Relaxed point defects in SnGeTe2 (Pm)

Each is one defect in a periodic cell, named by the atoms that it adds and removes. Nearby atoms may have rearranged, and its site needn't be the most stable one. Unless it was free, the lattice is the bulk crystal's, which may come from another functional.

Li in place of one Sn atom (Ge24LiSn23Te48, charge -1), relaxed in r2SCAN+rVV10:
96
Lattice="9.5232 0 -12.4266 3.9105 -8.6398 12.4682 -3.9105 -8.6398 -12.4682" pbc="T T T"
Te 5.65 -8.634 -21.956
Sn 0.915 -8.633 -18.683
Sn 5.404 -8.641 -18.744
Te 0.899 -8.629 -15.664
Te 5.386 -8.633 -15.663
Te 5.382 -12.956 -15.648
Te 5.38 -4.313 -15.643
Ge 2.786 -10.782 -15.422
Ge 7.272 -10.772 -15.417
Ge 7.255 -6.465 -15.423
Ge 2.797 -6.449 -15.421
Te 7.466 -15.185 -12.619
Te 2.942 -10.817 -12.629
Te 7.424 -10.807 -12.608
Te 2.954 -6.478 -12.626
Te 7.416 -6.477 -12.61
Te 7.478 -2.103 -12.62
Sn 0.633 -8.636 -12.459
Sn 5.102 -8.639 -12.474
Sn 5.157 -13.007 -12.444
Li -3.882 -8.642 -12.438
Sn 5.148 -4.268 -12.45
Te 0.615 -12.95 -9.435
Te 5.109 -12.964 -9.42
Te 9.575 -12.964 -9.416
Te 0.628 -8.637 -9.434
Te 5.094 -8.637 -9.429
Te 9.588 -8.635 -9.408
Te 0.618 -4.32 -9.436
Te 5.109 -4.309 -9.428
Te 9.571 -4.306 -9.414
Ge 7.002 -15.123 -9.198
Ge 2.511 -10.785 -9.206
Ge 6.978 -10.783 -9.193
Ge -2.008 -10.742 -9.237
Ge -2.008 -6.502 -9.246
Ge 2.511 -6.47 -9.21
Ge 6.977 -6.461 -9.2
Ge 7.001 -2.132 -9.208
Te 2.654 -15.126 -6.398
Te 7.133 -15.128 -6.387
Te -1.825 -10.801 -6.419
Te 2.657 -10.807 -6.394
Te 7.134 -10.809 -6.381
Te -1.824 -6.494 -6.424
Te 2.656 -6.487 -6.399
Te 7.134 -6.486 -6.383
Te 2.651 -2.167 -6.393
Te 7.135 -2.169 -6.401
Sn 0.35 -12.954 -6.23
Sn 4.831 -12.961 -6.21
Sn 9.308 -12.959 -6.203
Sn 0.346 -8.635 -6.228
Sn 4.831 -8.634 -6.221
Sn 9.304 -8.635 -6.19
Sn 0.344 -4.319 -6.232
Sn 4.827 -4.313 -6.219
Sn 9.307 -4.31 -6.205
Te 0.336 -12.959 -3.213
Te 4.812 -12.961 -3.188
Te 0.326 -8.64 -3.21
Te 4.814 -8.632 -3.196
Te 9.294 -8.638 -3.176
Te 0.34 -4.309 -3.216
Te 4.806 -4.318 -3.197
Ge 2.207 -10.78 -2.972
Ge 2.216 -6.456 -2.974
Ge 6.701 -6.453 -2.951
Ge 2.221 -2.115 -2.969
Ge 2.227 -15.126 -2.945
Ge 6.7 -10.774 -2.939
Ge 11.2 -10.774 -2.917
Ge 11.184 -6.452 -2.925
Te 2.32 -15.174 -0.166
Te 2.358 -10.812 -0.163
Te 2.359 -6.473 -0.173
Te 2.318 -2.095 -0.174
Te 6.84 -10.791 -0.14
Te 6.838 -6.479 -0.144
Sn 0.051 -12.99 -0.018
Sn 4.502 -12.994 0.011
Sn 0.062 -8.629 0.002
Sn 4.534 -8.634 0.014
Sn 9.032 -8.618 0.024
Sn 0.046 -4.275 -0.015
Sn 4.499 -4.258 0.007
Te 4.515 -8.635 3.042
Te 9.014 -8.633 3.043
Ge 1.949 -10.79 3.248
Ge 1.946 -6.459 3.249
Ge 6.405 -10.788 3.256
Ge 6.407 -6.457 3.254
Te 2.087 -10.809 6.06
Te 2.089 -6.487 6.055
Sn 4.259 -8.638 6.298
Te 4.244 -8.648 9.33
